Relaxed point defects in CaSi2B2O8 (Pnma)

Each is one defect in a periodic cell, named by the atoms that it adds and removes. Nearby atoms may have rearranged, and its site needn't be the most stable one. Unless it was free, the lattice is the bulk crystal's, which may come from another functional.

One interstitial Na atom (B16Ca8NaO64Si16, charge +1), loosely relaxed in r2SCAN:
105
Lattice="-8.0381 -7.7341 0 8.0381 -7.7341 0 0 -7.7341 8.7725" pbc="T T T"
O -1.452 -13.567 0.59
O 2.454 -11.586 0.591
O -5.54 -7.815 0.602
O 2.454 -7.766 0.592
O -1.45 -5.784 0.592
O 2.497 -3.8 0.601
Ca 0.931 -13.51 0.666
B -2.041 -12.249 0.694
B -2.04 -7.101 0.696
B 5.953 -7.139 0.683
Ca 0.933 -5.84 0.666
B -2.085 -4.478 0.683
O -0.985 -11.308 1.17
O 6.999 -8.103 1.184
O -0.984 -8.043 1.17
O -1.042 -3.512 1.184
O -3.849 -9.676 1.432
O 4.111 -9.676 1.445
O -3.165 -12.252 1.647
O 4.826 -12.219 1.609
Na -6.543 -9.675 1.577
O -3.165 -7.099 1.648
O 4.827 -7.132 1.609
Si -4.361 -11.198 1.684
Si 3.585 -11.187 1.683
Si -4.361 -8.153 1.684
Si 3.585 -8.164 1.684
Si -0.534 -15.879 2.728
O 0.788 -14.944 2.725
Si -0.42 -11.181 2.695
Si -0.419 -8.17 2.694
O 0.789 -4.405 2.723
Si -0.534 -3.472 2.728
O 0.8 -12.24 2.765
O 0.8 -7.11 2.766
O 0.133 -9.675 2.928
O -0.071 -17.41 3.05
O 3.01 -11.321 3.2
O -5.051 -11.229 3.163
O -5.051 -8.121 3.163
O 3.01 -8.029 3.2
B 1.924 -14.9 3.663
O 2.529 -13.588 3.736
Ca -3.119 -13.546 3.735
Ca 4.921 -13.536 3.736
B 1.94 -12.254 3.678
B -6.115 -12.184 3.664
B 1.941 -7.095 3.679
O 2.529 -5.761 3.735
O -1.621 -15.433 3.812
O 6.418 -11.652 3.813
O -1.563 -11.559 3.779
O -1.563 -7.792 3.778
O 1.54 -15.487 4.963
O 1.572 -11.665 4.987
O -6.501 -11.599 4.964
Ca 3.083 -9.676 5.025
O 5.476 -9.675 4.981
O 1.574 -7.684 4.987
B -1.977 -16.084 5.108
B -1.938 -10.998 5.092
B 6.06 -11.001 5.108
Ca -4.923 -9.677 5.093
O -2.542 -9.676 5.051
B -1.937 -8.354 5.091
O -3.032 -15.152 5.587
O 5.027 -15.146 5.562
O -3.01 -11.941 5.563
O 5.005 -11.933 5.587
O -0.109 -13.557 5.808
O -0.111 -5.794 5.808
O -0.833 -18.731 6.013
O -0.833 -16.087 6.011
O -0.798 -11.019 6.015
O -0.797 -8.332 6.013
Si 0.416 -19.756 6.063
Si 0.418 -15.063 6.063
Si 0.437 -12.06 6.073
Si 0.438 -7.29 6.073
O -4.828 -16.093 7.132
O 3.201 -16.082 7.133
Si -3.6 -15.041 7.097
Si 4.435 -15.042 7.075
Si -3.604 -12.043 7.076
Si 4.438 -12.043 7.097
O -4.838 -11.002 7.133
O 3.209 -10.992 7.131
O -4.147 -13.542 7.354
O 3.893 -13.543 7.355
O 1.003 -19.66 7.576
O 1.003 -15.161 7.577
O -7.003 -15.129 7.591
O 1.033 -11.955 7.591
B -5.952 -16.08 8.029
B 2.085 -11.003 8.03
Ca -1.025 -9.675 8.017
B 2.068 -18.726 8.061
Ca -0.923 -17.41 8.101
O 1.467 -17.41 8.149
B 2.069 -16.094 8.061
O 1.449 -9.676 8.125
O -2.477 -19.369 8.191
O 5.568 -15.461 8.156
O -2.477 -15.448 8.192
O -2.471 -11.624 8.156

One interstitial Na atom (B16Ca8NaO64Si16, charge -1), loosely relaxed in r2SCAN:
105
Lattice="-8.0381 -7.7341 0 8.0381 -7.7341 0 0 -7.7341 8.7725" pbc="T T T"
O 2.425 -11.577 0.591
O -3.339 -9.682 0.604
O -5.514 -7.926 0.612
O 2.422 -7.79 0.592
O 2.526 -3.707 0.609
O -1.455 -13.599 0.743
Ca 0.975 -13.552 0.687
B -2.064 -12.261 0.712
B -2.064 -7.106 0.711
B 5.931 -7.149 0.736
O -1.455 -5.768 0.743
Ca 0.972 -5.817 0.684
B -2.107 -4.483 0.737
O -0.961 -11.328 1.148
O -0.963 -8.039 1.149
O 6.959 -8.15 1.21
O -1.079 -3.48 1.208
O 4.1 -9.683 1.431
Na -6.669 -9.685 1.491
O 4.776 -12.225 1.633
O -3.183 -12.121 1.611
Si -4.261 -10.821 1.635
Si -4.263 -8.543 1.638
O -3.185 -7.245 1.608
O 4.775 -7.139 1.631
Si 3.545 -11.182 1.691
Si 3.545 -8.184 1.689
Si -0.522 -15.879 2.745
O 0.818 -14.973 2.698
Si -0.431 -11.183 2.677
Si -0.434 -8.185 2.677
O 0.822 -4.391 2.693
Si -0.521 -3.488 2.742
O 0.778 -12.246 2.779
O 0.776 -7.12 2.782
O 0.133 -9.683 2.906
O -0.086 -17.418 3.087
O -4.94 -11.378 3.213
O 2.959 -11.276 3.199
O 2.96 -8.087 3.198
O -4.941 -7.989 3.214
B 1.979 -14.899 3.65
Ca 4.829 -13.699 3.63
Ca -3.206 -13.398 3.63
B -6.058 -12.201 3.648
B 1.908 -12.225 3.7
B 1.909 -7.14 3.701
O -1.615 -15.397 3.805
O 2.487 -13.538 3.795
O 6.429 -11.704 3.806
O -1.56 -11.533 3.79
O -1.563 -7.834 3.79
O 2.488 -5.827 3.795
O 1.52 -15.503 4.948
O -6.52 -11.597 4.946
O 5.482 -9.684 4.926
O 1.541 -11.611 4.997
Ca -4.929 -9.681 4.961
O 1.542 -7.754 4.998
B -1.991 -16.07 5.082
B -1.934 -11.005 5.12
B 6.047 -11.032 5.083
O -2.538 -9.684 5.103
Ca 3.102 -9.683 5.07
B -1.936 -8.363 5.12
O -3.068 -15.161 5.547
O 4.974 -11.944 5.547
O 5.043 -15.15 5.581
O -2.994 -11.952 5.583
O -0.092 -13.556 5.807
O -0.091 -5.81 5.805
O -0.855 -18.749 5.999
O -0.854 -16.086 5.997
Si 0.408 -19.756 6.054
Si 0.409 -15.078 6.054
Si 0.446 -12.064 6.099
O -0.801 -11.032 6.052
O -0.801 -8.334 6.05
Si 0.446 -7.303 6.101
O -4.801 -16.083 7.125
O 3.191 -16.116 7.138
Si 4.409 -15.063 7.077
Si -3.595 -15.007 7.073
Si 4.443 -12.095 7.073
Si -3.628 -12.04 7.078
O -4.845 -10.986 7.135
O 3.236 -11.019 7.123
O 3.821 -13.575 7.302
O -4.217 -13.527 7.302
O 1.011 -19.688 7.562
O -6.983 -15.12 7.611
O 1.009 -15.15 7.562
O 1.055 -11.983 7.609
B 2.034 -18.72 8.044
B 2.032 -16.116 8.045
Ca -1.045 -9.681 8.028
O 1.441 -9.683 8.031
O -2.38 -19.583 8.101
O 1.417 -17.419 8.129
B -5.914 -16.098 8.053
O -2.378 -15.251 8.099
B 2.122 -11.002 8.052
Ca -1.188 -17.416 8.162
O 5.549 -15.428 8.179
O -2.489 -11.67 8.18

One interstitial Na atom (B16Ca8NaO64Si16, charge -3), loosely relaxed in r2SCAN:
105
Lattice="-8.0381 -7.7341 0 8.0381 -7.7341 0 0 -7.7341 8.7725" pbc="T T T"
O -1.652 -5.801 0.527
O 2.502 -11.6 0.569
O -5.54 -7.734 0.571
O 2.497 -7.744 0.595
O 2.495 -3.858 0.595
O -1.551 -13.534 0.673
Ca 1.048 -13.534 0.698
B -2.114 -12.181 0.728
B 5.924 -7.155 0.728
B -2.205 -7.147 0.683
Ca 0.627 -5.8 0.689
B -2.207 -4.455 0.683
Na 3.424 -5.799 0.759
O -1.01 -7.987 1.148
O -1.011 -3.615 1.145
O -1.007 -11.278 1.165
O 7.033 -8.055 1.165
O -3.262 -12.09 1.596
O 4.734 -12.136 1.57
O -3.301 -7.199 1.571
O 4.774 -7.244 1.595
Si -4.406 -10.752 1.723
Si 3.614 -10.826 1.705
Si 3.632 -8.586 1.722
Si -4.424 -8.502 1.706
O 4.848 -9.695 2.272
O -3.198 -9.639 2.286
Si -0.464 -15.903 2.692
O 0.783 -14.877 2.742
O 0.788 -12.192 2.739
Si -0.46 -11.167 2.69
Si -0.479 -8.159 2.676
O 0.776 -7.137 2.727
O 0.773 -4.464 2.728
Si -0.483 -3.443 2.675
O 0.054 -17.412 2.947
O 0.056 -9.658 2.948
O -5.055 -11.261 3.209
O 3.003 -11.312 3.221
O 2.987 -8.073 3.21
O -5.038 -8.024 3.22
Ca 4.78 -13.534 3.526
Ca -3.143 -13.535 3.641
B -6.095 -12.195 3.619
B 1.946 -7.138 3.618
B 1.927 -14.878 3.659
B 1.929 -12.192 3.659
O 2.539 -5.799 3.654
O -1.545 -15.459 3.815
O 2.467 -13.535 3.808
O -1.541 -11.608 3.814
O 6.469 -11.611 3.789
O -1.568 -7.726 3.788
O 1.516 -15.48 4.978
O -6.495 -11.675 4.97
O 1.518 -11.588 4.977
Ca -4.91 -9.666 4.957
Ca 3.126 -9.668 4.961
O 1.544 -7.66 4.968
O -2.535 -17.4 5.058
B -1.955 -16.073 5.102
B -1.954 -10.996 5.101
B 6.088 -10.996 5.076
O -2.535 -9.67 5.058
B -1.949 -8.339 5.075
O 5.021 -15.137 5.543
O 5.022 -11.933 5.544
O -3.028 -15.135 5.557
O -3.028 -11.934 5.557
O -0.099 -13.533 5.821
O -0.146 -5.801 5.851
O -0.809 -18.731 5.999
O -0.829 -16.057 6.045
O -0.829 -11.013 6.045
O -0.809 -8.338 6
Si 0.424 -19.772 6.074
Si 0.426 -15.042 6.084
Si 0.428 -12.025 6.082
Si 0.425 -7.298 6.072
O -4.883 -16.08 7.09
O 3.19 -16.061 7.119
Si -3.638 -15.06 7.068
Si 4.45 -15.064 7.053
Si -3.638 -12.013 7.067
Si 4.451 -12.005 7.054
O -4.881 -10.991 7.089
O 3.189 -11.009 7.12
O -4.125 -13.537 7.326
O 3.947 -13.534 7.335
O 0.98 -19.652 7.595
O -7.059 -15.148 7.594
O 1 -15.12 7.604
O 1.002 -11.952 7.602
O -2.452 -19.349 8.142
B 2.072 -18.72 8.106
Ca -0.915 -17.407 8.103
B -5.969 -16.081 8.107
B 2.08 -16.074 8.116
O -2.516 -15.52 8.144
O 5.585 -15.453 8.143
O -2.518 -11.549 8.145
B 2.079 -10.996 8.117
Ca -0.916 -9.662 8.101
O 1.451 -17.391 8.155
O 1.451 -9.678 8.154

One interstitial Na atom (B16Ca8NaO64Si16, charge -2, atomic moments summing to 0.4 μB), loosely relaxed in r2SCAN:
105
Lattice="-8.0381 -7.7341 0 8.0381 -7.7341 0 0 -7.7341 8.7725" pbc="T T T"
O -3.393 -9.683 0.487
O 2.435 -11.583 0.592
O -5.499 -7.873 0.615
O 2.435 -7.783 0.592
O 2.54 -3.759 0.615
Ca 1.011 -13.573 0.688
B -2.067 -12.274 0.709
B 5.942 -7.156 0.738
B -2.068 -7.093 0.71
Ca 1.01 -5.791 0.686
B -2.096 -4.476 0.738
O -1.441 -13.612 0.751
O -1.441 -5.755 0.75
O -0.974 -11.325 1.141
O -0.974 -8.041 1.14
O 6.96 -8.171 1.214
O -1.078 -3.461 1.214
O 4.105 -9.684 1.427
Na -6.652 -9.685 1.473
O 4.786 -12.221 1.636
O -3.189 -12.137 1.584
O -3.189 -7.229 1.584
O 4.786 -7.146 1.636
Si 3.55 -11.183 1.691
Si -4.223 -10.772 1.676
Si -4.225 -8.594 1.676
Si 3.549 -8.184 1.692
Si -0.513 -15.876 2.746
O 0.821 -14.965 2.701
Si -0.46 -11.172 2.67
Si -0.46 -8.195 2.67
O 0.821 -4.401 2.701
Si -0.513 -3.49 2.746
O 0.772 -12.222 2.769
O 0.772 -7.144 2.768
O 0.124 -9.683 2.914
O -0.073 -17.417 3.079
O -4.926 -11.438 3.218
O 2.952 -11.261 3.196
O 2.952 -8.106 3.196
O -4.927 -7.928 3.218
Ca 4.804 -13.748 3.605
Ca -3.235 -13.354 3.605
B 1.982 -14.884 3.654
B -6.056 -12.217 3.654
B 1.893 -12.203 3.698
B 1.892 -7.163 3.698
O -1.613 -15.403 3.8
O 2.465 -13.512 3.81
O 6.425 -11.698 3.8
O -1.536 -11.567 3.82
O -1.535 -7.8 3.82
O 2.465 -5.854 3.81
Ca -4.844 -9.682 4.806
O 1.515 -15.503 4.943
O -6.523 -11.597 4.943
O 5.474 -9.683 4.934
O 1.516 -11.592 4.993
O 1.516 -7.774 4.994
B -1.999 -16.063 5.078
B -1.929 -11.009 5.13
B 6.038 -11.038 5.078
O -2.505 -9.683 5.131
Ca 3.089 -9.682 5.098
B -1.929 -8.357 5.13
O 4.972 -11.952 5.55
O 5.041 -15.153 5.591
O -3.065 -15.149 5.55
O -2.998 -11.947 5.59
O -0.08 -13.561 5.802
O -0.08 -5.806 5.802
O -0.862 -18.75 5.992
O -0.863 -16.085 5.993
Si 0.411 -19.746 6.053
Si 0.41 -15.089 6.054
Si 0.444 -12.065 6.11
O -0.807 -11.042 6.072
O -0.807 -8.325 6.073
Si 0.444 -7.301 6.11
O -4.814 -16.071 7.12
O 3.184 -16.122 7.141
Si 4.398 -15.072 7.081
Si -3.603 -15.006 7.077
Si 4.435 -12.095 7.077
Si -3.641 -12.029 7.081
O -4.854 -10.978 7.141
O 3.224 -11.029 7.12
O 3.814 -13.579 7.292
O -4.225 -13.521 7.292
O 1.013 -19.689 7.559
O -6.986 -15.115 7.614
O 1.013 -15.146 7.56
O 1.053 -11.986 7.613
B 2.028 -18.717 8.045
B 2.028 -16.118 8.045
Ca -1.036 -9.684 8.015
O -2.367 -19.624 8.085
O 1.417 -17.417 8.147
B -5.901 -16.083 8.088
O -2.367 -15.212 8.086
B 2.138 -11.018 8.088
O 1.463 -9.683 8.053
Ca -1.273 -17.419 8.184
O 5.541 -15.43 8.184
O -2.498 -11.671 8.184

One interstitial Na atom (B16Ca8NaO64Si16, atomic moments summing to 0.5 μB), loosely relaxed in r2SCAN:
105
Lattice="-8.0381 -7.7341 0 8.0381 -7.7341 0 0 -7.7341 8.7725" pbc="T T T"
O -1.482 -13.583 0.624
O 2.434 -11.595 0.586
O -5.511 -7.881 0.57
O 2.435 -7.771 0.586
O -1.483 -5.784 0.624
O 2.527 -3.75 0.571
Ca 0.932 -13.536 0.668
B -2.094 -12.254 0.701
B 5.939 -7.15 0.7
B -2.095 -7.113 0.701
Ca 0.93 -5.832 0.669
B -2.099 -4.482 0.699
O -0.989 -11.341 1.16
O 7.003 -8.115 1.191
O -0.988 -8.025 1.159
O -1.036 -3.517 1.189
Na -6.741 -9.68 1.416
O -3.31 -9.686 1.437
O 4.093 -9.683 1.425
O -3.232 -12.215 1.595
O 4.809 -12.211 1.62
O 4.811 -7.155 1.622
O -3.23 -7.148 1.599
Si 3.561 -11.189 1.678
Si -4.354 -10.986 1.693
Si -4.35 -8.379 1.688
Si 3.562 -8.176 1.679
Si -0.514 -15.881 2.736
O 0.841 -14.991 2.7
Si -0.442 -11.189 2.681
Si -0.442 -8.178 2.679
O 0.84 -4.378 2.701
Si -0.514 -3.487 2.735
O 0.776 -12.253 2.768
O 0.777 -7.115 2.768
O 0.115 -9.683 2.903
O -0.087 -17.418 3.074
O -4.936 -11.314 3.233
O 2.975 -11.308 3.187
O -4.935 -8.054 3.23
O 2.976 -8.06 3.188
B 1.97 -14.911 3.662
Ca 4.873 -13.626 3.665
Ca -3.166 -13.474 3.667
B -6.069 -12.191 3.664
B 1.915 -12.248 3.681
B 1.916 -7.12 3.681
O -1.597 -15.399 3.806
O 2.506 -13.569 3.765
O 6.439 -11.701 3.803
O -1.577 -11.554 3.779
O -1.576 -7.813 3.78
O 2.506 -5.799 3.766
O 5.489 -9.683 4.925
O 1.535 -15.502 4.956
O -6.503 -11.599 4.957
O 1.55 -11.641 4.98
Ca 3.09 -9.684 5.027
O 1.55 -7.727 4.98
B -1.977 -16.079 5.083
B -1.946 -11.007 5.099
B 6.061 -11.021 5.081
Ca -4.932 -9.684 5.062
O -2.547 -9.683 5.076
B -1.946 -8.36 5.099
O -3.041 -15.158 5.555
O 5.031 -15.149 5.571
O -3.008 -11.951 5.572
O 4.996 -11.94 5.553
O -0.102 -13.562 5.797
O -0.102 -5.805 5.797
O -0.841 -18.741 5.998
O -0.84 -16.094 5.999
O -0.805 -11.032 6.022
O -0.804 -8.335 6.023
Si 0.412 -19.76 6.052
Si 0.412 -15.075 6.052
Si 0.437 -12.066 6.074
Si 0.438 -7.3 6.075
O -4.819 -16.099 7.095
O 3.192 -16.095 7.132
Si 4.424 -15.053 7.076
Si -3.596 -15.042 7.073
Si 4.443 -12.06 7.07
Si -3.615 -12.048 7.076
O -4.847 -11.005 7.132
O 3.22 -11.003 7.097
O 3.882 -13.555 7.337
O -4.157 -13.547 7.336
O 0.998 -19.674 7.567
O 1 -15.16 7.566
O -6.993 -15.122 7.587
O 1.044 -11.978 7.587
B -5.936 -16.094 8.011
B 2.102 -11.006 8.011
Ca -1.053 -9.683 7.996
O 1.433 -9.683 8.021
O -2.452 -19.413 8.147
B 2.049 -18.732 8.052
Ca -0.993 -17.417 8.139
O 1.444 -17.417 8.138
B 2.05 -16.102 8.052
O -2.451 -15.422 8.148
O 5.551 -15.473 8.168
O -2.487 -11.628 8.167
